Relaxed structures: Fm-3m TiN(100) on P4/nmm SmSF(001)

8 cells of TiN(100) on 5 of SmSF(001), with [010] along [120]; the film is strained by +2.1% and +2.1% in the plane and −0.6% along its normal. The learned potential PET-MAD placed the film on the substrate, for up to three pairs of terminations. DFT then relaxed up to 6 Å on each side of the interface, with the rest of the substrate held and the rest of the film rigid, and the same atoms of each slab alone.

The interface (30 F, 48 N, 30 S, 30 Sm and 48 Ti atoms), relaxed in r2SCAN+rVV10:
186
Lattice="3.8662 7.7325 0 -7.7325 3.8662 0 0 0 44.8" pbc="T T F"
S -5.793 3.867 6.577
S -1.927 3.867 6.577
S -5.793 7.734 6.577
S -1.927 7.734 6.577
S 1.939 7.734 6.577
Sm -3.858 1.929 7.507
Sm 0.008 1.929 7.507
Sm -3.858 5.796 7.507
Sm 0.008 5.796 7.507
Sm -3.858 9.662 7.507
F -1.929 1.933 9.012
F -7.725 3.866 9.012
F -3.859 3.866 9.012
F 0.008 3.866 9.012
F -5.796 5.8 9.012
F -1.929 5.8 9.012
F 1.937 5.8 9.012
F -3.859 7.732 9.012
F 0.008 7.732 9.012
F -1.929 9.666 9.012
Sm -5.801 3.866 10.535
Sm -1.935 3.866 10.535
Sm 1.931 3.866 10.535
Sm -1.935 7.733 10.535
Sm 1.931 7.733 10.535
S -3.866 1.933 11.339
S 0 1.933 11.339
S -3.866 5.799 11.339
S 0 5.799 11.339
S -3.866 9.666 11.339
S -5.799 3.866 13.358
S -1.933 3.866 13.358
S 1.933 3.866 13.358
S -1.933 7.732 13.358
S 1.933 7.732 13.358
Sm -3.866 1.933 14.217
Sm 0 1.933 14.217
Sm -3.866 5.799 14.217
Sm 0 5.799 14.217
Sm -3.866 9.666 14.217
F 0 0 15.776
F -1.933 1.933 15.776
F -3.866 3.866 15.776
F 0 3.866 15.776
F -5.799 5.799 15.776
F -1.933 5.799 15.776
F 1.933 5.799 15.776
F -3.866 7.732 15.776
F 0 7.732 15.776
F -1.933 9.666 15.776
Sm -5.799 3.866 17.335
Sm -1.933 3.866 17.335
Sm 1.933 3.866 17.335
Sm -1.933 7.732 17.335
Sm 1.933 7.732 17.335
S -3.866 1.933 18.193
S 0 1.933 18.193
S -3.866 5.799 18.193
S 0 5.799 18.193
S -3.866 9.666 18.193
S -5.799 3.866 20.212
S -1.933 3.866 20.212
S 1.933 3.866 20.212
S -1.933 7.732 20.212
S 1.933 7.732 20.212
Sm -3.867 1.945 21.006
Sm 0 1.921 21.005
Sm -3.878 5.798 21.006
Sm 0 5.799 21.011
Sm -3.854 9.666 21.005
F -1.935 1.933 22.628
F -0.011 3.821 22.631
F -3.883 3.889 22.645
F -5.824 5.782 22.645
F -1.978 5.809 22.632
F 1.978 5.788 22.63
F -3.866 7.732 22.628
F 0.01 7.778 22.63
F -1.911 9.682 22.645
F -3.85 11.575 22.645
Sm -1.956 3.875 24.088
Sm -5.807 7.71 24.085
Sm 1.954 7.725 24.086
Sm -1.925 7.754 24.089
Sm -5.801 3.865 24.204
S 0.002 5.801 24.989
S -0.06 1.851 25.138
S -3.813 2.014 25.139
S -3.948 5.854 25.139
S -3.785 9.607 25.138
N -5.814 3.856 27.682
Ti -0.042 1.074 27.791
N -1.947 1.921 27.817
Ti -3.851 2.771 27.789
N 0.966 2.94 27.804
N -2.863 4.805 27.803
Ti -4.73 5.817 27.791
N 2.832 6.768 27.802
N -3.882 7.721 27.817
N -0.997 8.634 27.8
Ti -3.034 9.625 27.789
Ti -0.966 3.921 27.948
Ti 1.849 4.835 27.947
N -0.017 5.786 27.9
Ti -1.882 6.738 27.946
Ti 0.936 7.651 27.944
N -0.007 0.965 29.838
N -3.889 2.877 29.837
Ti -5.813 3.854 29.831
N -4.837 5.779 29.838
N -2.926 9.662 29.837
Ti -1.952 1.918 29.904
Ti 1.006 2.794 29.896
N -0.981 3.858 29.888
Ti -3.01 4.767 29.895
N 1.914 4.822 29.887
N -1.945 6.753 29.887
Ti 2.976 6.808 29.895
Ti -3.882 7.721 29.905
N 0.95 7.716 29.886
Ti -1.033 8.78 29.894
Ti -0.014 5.79 29.972
Ti -0.052 0.982 31.948
Ti -3.844 2.86 31.947
Ti -4.822 5.826 31.948
Ti -2.942 9.615 31.947
N -1.948 1.921 32.002
N 0.955 2.882 31.994
N -5.816 3.853 31.97
Ti -0.972 3.875 31.978
N -2.921 4.816 31.993
Ti 1.896 4.828 31.977
N -0.016 5.787 32.035
Ti -1.928 6.745 31.977
N 2.89 6.759 31.994
N -3.881 7.721 32.002
Ti 0.942 7.699 31.976
N -0.988 8.693 31.993
N -0.014 0.954 34.056
Ti -1.95 1.921 34.082
N -3.88 2.887 34.056
Ti 0.95 2.887 34.082
Ti -5.816 3.854 34.082
N -0.98 3.854 34.056
Ti -2.917 4.821 34.082
N 1.919 4.821 34.056
N -4.847 5.787 34.056
Ti -0.017 5.787 34.082
N -1.947 6.754 34.056
Ti 2.883 6.754 34.082
Ti -3.883 7.72 34.082
N 0.953 7.72 34.056
Ti -0.984 8.687 34.082
N -2.913 9.653 34.056
Ti -0.015 0.953 36.15
Ti -3.882 2.886 36.15
Ti -0.982 3.853 36.15
Ti 1.918 4.819 36.15
Ti -4.848 5.786 36.15
Ti -1.949 6.752 36.15
Ti 0.951 7.719 36.15
Ti -2.915 9.652 36.15
N -1.947 1.92 36.17
N 0.952 2.887 36.17
N -5.813 3.853 36.17
N -2.914 4.82 36.17
N -0.014 5.786 36.17
N 2.886 6.753 36.17
N -3.88 7.72 36.17
N -0.981 8.686 36.17
Ti -1.947 1.919 38.13
Ti 0.953 2.885 38.13
Ti -5.813 3.852 38.13
Ti -2.913 4.819 38.13
Ti -0.013 5.785 38.13
Ti 2.886 6.752 38.13
Ti -3.88 7.718 38.13
Ti -0.98 8.685 38.13
N -0.012 0.955 38.291
N -3.878 2.888 38.291
N -0.978 3.855 38.291
N 1.922 4.821 38.291
N -4.844 5.788 38.291
N -1.945 6.754 38.291
N 0.955 7.721 38.291
N -2.911 9.654 38.291

The strained slab of Fm-3m TiN(100) alone (48 N and 48 Ti atoms), relaxed in r2SCAN+rVV10:
96
Lattice="3.8662 7.7325 0 -7.7325 3.8662 0 0 0 24" pbc="T T F"
N -1.949 1.923 6.735
N 0.951 2.889 6.735
N -5.815 3.856 6.735
N -2.916 4.822 6.735
N -0.016 5.789 6.735
N 2.884 6.756 6.735
N -3.882 7.722 6.735
N -0.983 8.689 6.735
Ti -0.016 0.956 6.885
Ti -3.882 2.889 6.885
Ti -0.983 3.856 6.885
Ti 1.917 4.822 6.885
Ti -4.849 5.789 6.885
Ti -1.949 6.755 6.885
Ti 0.951 7.722 6.885
Ti -2.916 9.655 6.885
N -0.016 0.956 8.842
N -3.882 2.889 8.842
N -0.983 3.856 8.842
N 1.917 4.823 8.842
N -4.849 5.789 8.842
N -1.949 6.756 8.842
N 0.951 7.722 8.842
N -2.916 9.655 8.842
Ti -1.949 1.923 8.893
Ti 0.951 2.889 8.893
Ti -5.815 3.856 8.893
Ti -2.916 4.822 8.893
Ti -0.016 5.789 8.893
Ti 2.884 6.756 8.893
Ti -3.882 7.722 8.893
Ti -0.982 8.689 8.893
Ti -0.016 0.956 10.94
Ti -3.882 2.889 10.94
Ti -0.982 3.856 10.94
Ti 1.918 4.823 10.94
Ti -4.848 5.789 10.94
Ti -1.949 6.756 10.94
Ti 0.951 7.722 10.94
Ti -2.915 9.655 10.94
N -1.949 1.923 10.979
N 0.951 2.89 10.979
N -5.815 3.856 10.979
N -2.916 4.823 10.979
N -0.016 5.789 10.979
N 2.884 6.756 10.979
N -3.882 7.722 10.979
N -0.982 8.689 10.979
N -0.014 0.956 13.035
N -3.88 2.889 13.035
N -0.98 3.856 13.035
N 1.919 4.823 13.035
N -4.847 5.789 13.035
N -1.947 6.756 13.035
N 0.953 7.722 13.035
N -2.914 9.655 13.035
Ti -1.95 1.923 13.06
Ti 0.949 2.889 13.06
Ti -5.817 3.856 13.06
Ti -2.917 4.823 13.06
Ti -0.017 5.789 13.06
Ti 2.883 6.756 13.06
Ti -3.884 7.722 13.06
Ti -0.984 8.689 13.06
Ti -0.016 0.955 15.128
N -1.948 1.922 15.148
Ti -3.882 2.888 15.128
N 0.952 2.889 15.148
N -5.814 3.855 15.148
Ti -0.982 3.855 15.128
N -2.914 4.822 15.148
Ti 1.918 4.821 15.128
Ti -4.848 5.788 15.128
N -0.014 5.788 15.148
Ti -1.949 6.754 15.128
N 2.885 6.755 15.148
N -3.881 7.722 15.148
Ti 0.951 7.721 15.128
N -0.981 8.688 15.148
Ti -2.915 9.654 15.128
Ti -1.947 1.921 17.108
Ti 0.953 2.888 17.108
Ti -5.813 3.854 17.108
Ti -2.913 4.821 17.108
Ti -0.014 5.787 17.108
Ti 2.886 6.754 17.108
Ti -3.88 7.72 17.108
Ti -0.98 8.687 17.108
N -0.012 0.957 17.269
N -3.878 2.89 17.269
N -0.978 3.857 17.269
N 1.921 4.823 17.269
N -4.845 5.79 17.269
N -1.945 6.756 17.269
N 0.955 7.723 17.269
N -2.911 9.656 17.269
